Relaxed surfaces of Hf3Zr2N4 (C2/m)

Miller indices refer to the conventional cell with roughly a = 10.7 Å, b = 3.2 Å, c = 7.9 Å, beta = 119.2°. A slab's termination, or an adsorbate's site, needn't be the most stable one. Unless it was free, the lattice is the bulk crystal's, which may come from another functional.

A (20-3) slab (12 Hf, 16 N and 8 Zr atoms), relaxed in RPBE:
36
Lattice="3.2374 0 0 -1.6187 14.0447 0 0 0 28.2476" pbc="T T F"
Zr 0 5.219 7.761
N 1.619 6.37 8.786
N 0 3.596 9.007
Hf 0 7.309 10.01
Hf 0 1.865 10.221
Hf 1.619 4.534 10.247
Zr 1.619 10.179 10.316
N 1.619 2.654 11.449
N 0 5.612 11.453
N 1.619 8.348 11.45
N 0 11.175 11.468
Hf 1.619 6.563 12.739
Zr 0 3.638 12.776
Hf 0 9.282 12.831
Hf 1.619 12.034 12.756
Zr 1.619 0.89 12.885
N 0 7.401 14.064
N 1.619 10.296 14.11
N 0 12.989 14.137
N 0 1.84 14.184
Zr 1.619 8.35 15.362
Hf 1.619 14.003 15.417
Hf 1.619 2.678 15.509
Zr 0 5.603 15.471
Hf 0 11.251 15.491
N 1.619 0.893 16.798
N 0 3.629 16.795
N 1.619 6.587 16.799
N 1.619 12.111 16.78
Zr 0 13.107 17.932
Hf 1.619 4.706 18.001
Hf 0 7.376 18.027
Hf 0 1.932 18.238
N 0 5.645 19.241
N 1.619 2.871 19.462
Zr 0 4.022 20.487

A (20-3) slab with H added as an adsorbate (1 H, 24 Hf, 32 N and 16 Zr atoms), relaxed in RPBE with the first 36 atoms held:
73
Lattice="6.4748 0 0 -1.6187 14.0447 0 0 0 28.2476" pbc="T T F"
Zr 0 5.219 6.511
Zr 3.237 5.219 6.511
N 1.619 6.37 7.536
N 4.856 6.37 7.536
N 0 3.596 7.757
N 3.237 3.596 7.757
Hf 0 7.309 8.76
Hf 3.237 7.309 8.76
Hf 0 1.865 8.971
Hf 3.237 1.865 8.971
Hf 1.619 4.534 8.997
Hf 4.856 4.534 8.997
Zr 1.619 10.179 9.066
Zr 4.856 10.179 9.066
N 1.619 2.654 10.199
N 4.856 2.654 10.199
N 0 5.612 10.203
N 3.237 5.612 10.203
N 1.619 8.348 10.2
N 4.856 8.348 10.2
N 0 11.175 10.218
N 3.237 11.175 10.218
Zr 0 3.638 11.526
Zr 3.237 3.638 11.526
Hf 1.619 6.563 11.489
Hf 4.856 6.563 11.489
Hf 1.619 12.034 11.506
Hf 4.856 12.034 11.506
Zr 1.619 0.89 11.635
Zr 4.856 0.89 11.635
Hf 0 9.282 11.581
Hf 3.237 9.282 11.581
N 0 7.401 12.814
N 3.237 7.401 12.814
N 1.619 10.296 12.86
N 4.856 10.296 12.86
N 0 1.838 12.934
N 3.238 1.838 12.934
N 0 12.989 12.881
N 3.238 12.991 12.886
Zr 4.855 8.35 14.116
Zr 1.618 8.351 14.111
Zr 0.001 5.601 14.219
Zr 3.237 5.601 14.219
Hf -0.001 11.255 14.242
Hf 3.237 11.254 14.243
Hf 1.614 14.003 14.168
Hf 4.859 14.003 14.168
Hf 1.619 2.676 14.254
Hf 4.856 2.676 14.253
N 4.855 0.894 15.546
N -0.002 3.627 15.547
N 3.239 3.627 15.547
N 1.619 6.587 15.549
N 1.62 12.109 15.53
N 4.855 12.108 15.531
N 1.618 0.898 15.551
N 4.856 6.584 15.553
Hf 1.618 4.706 16.747
Hf 4.855 4.707 16.748
Zr 0.001 13.11 16.676
Zr 3.238 13.109 16.68
Hf 0.002 7.37 16.78
Hf 3.234 7.37 16.78
Hf -0.007 1.933 16.988
Hf 3.245 1.933 16.988
N -0.003 5.628 17.991
N 3.239 5.628 17.991
N 1.618 2.86 18.215
N 4.856 2.898 18.199
Zr 0.03 4.01 19.254
Zr 3.206 4.01 19.254
H 1.618 4.306 20.596

A (20-3) slab with H added as an adsorbate (1 H, 24 Hf, 32 N and 16 Zr atoms), relaxed in RPBE with the first 36 atoms held:
73
Lattice="6.4748 0 0 -1.6187 14.0447 0 0 0 28.2476" pbc="T T F"
Zr 0 5.219 6.511
Zr 3.237 5.219 6.511
N 1.619 6.37 7.536
N 4.856 6.37 7.536
N 0 3.596 7.757
N 3.237 3.596 7.757
Hf 0 7.309 8.76
Hf 3.237 7.309 8.76
Hf 0 1.865 8.971
Hf 3.237 1.865 8.971
Hf 1.619 4.534 8.997
Hf 4.856 4.534 8.997
Zr 1.619 10.179 9.066
Zr 4.856 10.179 9.066
N 1.619 2.654 10.199
N 4.856 2.654 10.199
N 0 5.612 10.203
N 3.237 5.612 10.203
N 1.619 8.348 10.2
N 4.856 8.348 10.2
N 0 11.175 10.218
N 3.237 11.175 10.218
Zr 0 3.638 11.526
Zr 3.237 3.638 11.526
Hf 1.619 6.563 11.489
Hf 4.856 6.563 11.489
Hf 1.619 12.034 11.506
Hf 4.856 12.034 11.506
Zr 1.619 0.89 11.635
Zr 4.856 0.89 11.635
Hf 0 9.282 11.581
Hf 3.237 9.282 11.581
N 0 7.401 12.814
N 3.237 7.401 12.814
N 1.619 10.296 12.86
N 4.856 10.296 12.86
N 0 1.842 12.934
N 3.237 1.841 12.935
N 0.001 12.989 12.884
N 3.237 12.99 12.885
Zr 1.618 8.348 14.076
Zr 4.855 8.349 14.131
Zr 0.008 5.614 14.236
Zr 3.23 5.613 14.235
Hf 0 11.252 14.243
Hf 3.236 11.252 14.244
Hf 1.617 14.004 14.169
Hf 4.856 14.005 14.167
Hf 1.618 2.684 14.253
Hf 4.856 2.684 14.251
N 1.618 0.9 15.545
N 4.855 0.9 15.541
N -0.004 3.634 15.55
N 3.24 3.634 15.55
N 4.856 6.587 15.541
N 1.62 12.105 15.535
N 4.856 12.111 15.529
N 1.619 6.622 15.569
Hf 4.855 4.727 16.745
Zr 0 13.11 16.677
Zr 3.239 13.112 16.677
Hf 1.618 4.708 16.751
Hf 0.028 7.386 16.831
Hf 3.209 7.386 16.83
Hf 0.001 1.932 16.979
Hf 3.237 1.932 16.979
H 1.618 8.275 17.771
N -0.005 5.626 17.998
N 3.24 5.626 17.998
N 1.618 2.865 18.207
N 4.855 2.882 18.196
Zr -0.006 4.005 19.241
Zr 3.242 4.005 19.241
